Relaxed surfaces of TaPd5Te (P4/mmm)

Miller indices refer to the conventional cell with roughly a = 4.0 Å, c = 7.4 Å. A slab's termination, or an adsorbate's site, needn't be the most stable one. Unless it was free, the lattice is the bulk crystal's, which may come from another functional.

A (001) slab with H added as an adsorbate (1 H, 10 Pd, 2 Ta and 2 Te atoms), relaxed in RPBE with the first 9 atoms held:
15
Lattice="5.7103 0 0 0 5.7103 0 0 0 22.8698" pbc="T T F"
Te 2.855 0 6.537
Pd 1.419 1.437 8.29
Pd 4.292 1.437 8.29
Pd 1.419 4.274 8.29
Pd 4.292 4.274 8.29
Pd 0 2.855 10.133
Ta 0 0 10.185
Pd 2.855 0 10.237
Ta 2.855 2.855 10.185
Pd 1.435 1.42 12.102
Pd 4.275 1.42 12.102
Pd 1.436 4.291 12.103
Pd 4.275 4.291 12.103
H 2.855 5.701 12.453
Te 0 2.855 13.89

A (001) slab (10 Pd, 2 Ta and 2 Te atoms), relaxed in RPBE with the first 9 atoms held:
14
Lattice="5.7103 0 0 0 5.7103 0 0 0 22.8698" pbc="T T F"
Te 2.855 0 6.537
Pd 1.419 1.437 8.29
Pd 4.292 1.437 8.29
Pd 1.419 4.274 8.29
Pd 4.292 4.274 8.29
Pd 0 2.855 10.133
Ta 0 0 10.185
Pd 2.855 0 10.237
Ta 2.855 2.855 10.185
Pd 1.437 1.418 12.081
Pd 4.273 1.418 12.081
Pd 1.438 4.293 12.083
Pd 4.272 4.293 12.083
Te 0 2.855 13.834
